Relaxed surfaces of PtSe2 (P-3m1)

Miller indices refer to the conventional cell with roughly a = 3.7 Å, c = 5.1 Å. A slab's termination, or an adsorbate's site, needn't be the most stable one. Unless it was free, the lattice is the bulk crystal's, which may come from another functional.

A (0001) slab (3 Pt and 6 Se atoms), relaxed in r2SCAN+D4:
9
Lattice="3.7248 0 0 -1.8624 3.2258 0 0 0 27.5892" pbc="T T F"
Se 1.862 1.075 7.086
Pt 0 0 8.399
Se 0 2.151 9.692
Se 1.862 1.075 12.493
Pt 0 0 13.795
Se 0 2.151 15.096
Se 1.862 1.075 17.897
Pt 0 0 19.191
Se 0 2.151 20.503

A (01-13) slab (10 Pt and 20 Se atoms), relaxed in r2SCAN+D4:
30
Lattice="3.7248 0 0 -1.8624 11.0738 0 0 0 29.5621" pbc="T T F"
Se 1.862 1.277 7.485
Pt 1.862 10.85 8.238
Se 0 9.325 8.684
Se 0 4.169 8.889
Pt 1.862 2.639 9.629
Se 0 1.127 10.311
Se 1.862 7.06 10.3
Pt 0 5.524 11.014
Se 1.862 3.996 11.723
Se 0 9.945 11.802
Pt 1.862 8.39 12.439
Se 0 6.854 13.116
Se 0 1.713 13.364
Pt 1.862 0.158 14.001
Se 1.862 9.674 14.602
Se 1.862 4.623 14.96
Pt 0 3.065 15.561
Se 1.862 1.51 16.198
Se 0 7.443 16.446
Pt 1.862 5.906 17.123
Se 0 4.352 17.76
Se 1.862 10.301 17.839
Pt 0 8.772 18.548
Se 1.862 2.096 19.251
Se 1.862 7.237 19.262
Pt 0 0.584 19.934
Se 0 10.128 20.673
Se 0 4.971 20.878
Pt 1.862 3.446 21.324
Se 0 1.946 22.077

A (01-12) slab (8 Pt and 16 Se atoms), relaxed in r2SCAN+D4:
24
Lattice="3.7248 0 0 0 8.4025 0 0 0 29.3072" pbc="T T F"
Se 1.862 1.097 7.514
Pt 0 7.902 8.008
Se 1.862 6.322 8.245
Se 0 3.718 9.335
Pt 1.862 2.104 9.846
Se 0 0.495 10.308
Se 1.862 6.396 11.213
Pt 0 4.762 11.631
Se 1.862 3.15 12.101
Se 0 0.582 13.256
Pt 1.862 7.351 13.622
Se 0 5.728 13.949
Se 1.862 3.207 15.358
Pt 0 1.584 15.685
Se 1.862 8.352 16.051
Se 0 5.785 17.206
Pt 1.862 4.173 17.677
Se 0 2.539 18.094
Se 1.862 0.037 18.999
Pt 0 6.831 19.462
Se 1.862 5.217 19.972
Se 0 2.613 21.062
Pt 1.862 1.033 21.3
Se 0 7.838 21.793

A (10-13) slab (10 Pt and 20 Se atoms), relaxed in r2SCAN+D4:
30
Lattice="3.7248 0 0 1.8624 11.0738 0 0 0 31.6529" pbc="T T F"
Se 3.725 0.622 7.551
Se 3.725 8.514 8.847
Pt 3.725 10.981 8.953
Se 1.862 5.615 10.296
Pt 1.862 8.139 10.484
Se 1.862 10.657 10.588
Se 3.725 2.762 11.769
Pt 3.725 5.277 11.96
Se 3.725 7.784 12.122
Pt 1.862 2.414 13.436
Se 3.725 10.968 13.358
Se 1.862 4.919 13.595
Se 1.862 8.148 14.969
Pt 1.862 10.662 15.021
Se 3.725 2.095 15.088
Se 3.725 5.352 16.565
Pt 3.725 7.858 16.632
Se 3.725 10.373 16.684
Se 1.862 2.528 18.058
Pt 1.862 5.033 18.217
Se 1.862 7.552 18.295
Se 1.862 10.736 19.531
Pt 3.725 2.17 19.693
Se 3.725 4.685 19.884
Se 3.725 7.864 21.065
Pt 3.725 10.382 21.169
Se 1.862 1.832 21.357
Pt 1.862 7.54 22.7
Se 1.862 10.007 22.806
Se 3.725 6.825 24.102

A (10-12) slab (8 Pt and 16 Se atoms), relaxed in r2SCAN+D4:
24
Lattice="3.7248 0 0 0 8.4025 0 0 0 32.0627" pbc="T T F"
Se 0 1.539 7.436
Pt 1.862 1.106 8.95
Se 1.862 7.066 9.283
Se 0 1.091 10.617
Pt 0 6.989 10.959
Se 0 4.473 11.224
Se 1.862 6.93 12.632
Pt 1.862 4.44 12.93
Se 1.862 1.941 13.3
Se 0 4.42 14.61
Pt 0 1.942 14.991
Se 0 7.861 15.384
Se 1.862 1.954 16.678
Pt 1.862 7.872 17.072
Se 1.862 5.394 17.452
Se 0 7.874 18.763
Pt 0 5.374 19.133
Se 0 2.884 19.431
Se 1.862 5.341 20.838
Pt 1.862 2.825 21.104
Se 1.862 0.32 21.445
Se 0 2.749 22.78
Pt 0 0.306 23.113
Se 1.862 8.276 24.626

A (20-23) slab (10 Pt and 20 Se atoms), relaxed in r2SCAN+D4:
30
Lattice="3.7248 0 0 1.8624 14.4764 0 0 0 28.3551" pbc="T T F"
Se 3.725 2.314 7.339
Se 1.862 7.949 8.473
Pt 1.862 2.106 8.897
Se 3.725 14.195 9.526
Pt 3.725 7.924 10.053
Se 3.725 2.307 10.553
Se 3.725 5.571 10.774
Pt 1.862 14.325 11.2
Se 1.862 8.224 11.693
Se 1.862 11.856 11.797
Pt 1.862 5.804 12.444
Se 1.862 0.007 12.857
Se 1.862 3.41 13.2
Pt 3.725 12.058 13.494
Se 3.725 6.059 14.113
Se 3.725 9.646 14.242
Pt 3.725 3.648 14.861
Se 1.862 12.295 15.155
Se 3.725 1.222 15.498
Pt 1.862 9.902 15.911
Se 1.862 3.85 16.558
Se 1.862 7.481 16.662
Pt 1.862 1.381 17.155
Se 3.725 10.134 17.581
Se 3.725 13.399 17.802
Pt 3.725 7.782 18.302
Se 3.725 1.511 18.829
Pt 1.862 13.6 19.458
Se 1.862 7.756 19.882
Se 3.725 13.391 21.016

A (10-11) slab (6 Pt and 12 Se atoms), relaxed in r2SCAN+D4:
18
Lattice="3.7248 0 0 1.8624 6.2757 0 0 0 31.2375" pbc="T T F"
Se 3.725 2.728 7.176
Pt 1.862 2.96 8.733
Se 1.862 0.777 9.877
Se 3.725 3.561 10.293
Pt 3.725 1.312 11.472
Se 1.862 5.353 12.646
Se 1.862 1.866 13.058
Pt 3.725 5.923 14.237
Se 3.725 3.695 15.41
Se 3.725 0.21 15.828
Pt 1.862 4.258 17.001
Se 1.862 2.038 18.179
Se 3.725 4.828 18.592
Pt 3.725 2.593 19.766
Se 3.725 0.344 20.945
Se 1.862 3.128 21.361
Pt 1.862 0.945 22.505
Se 3.725 1.177 24.062
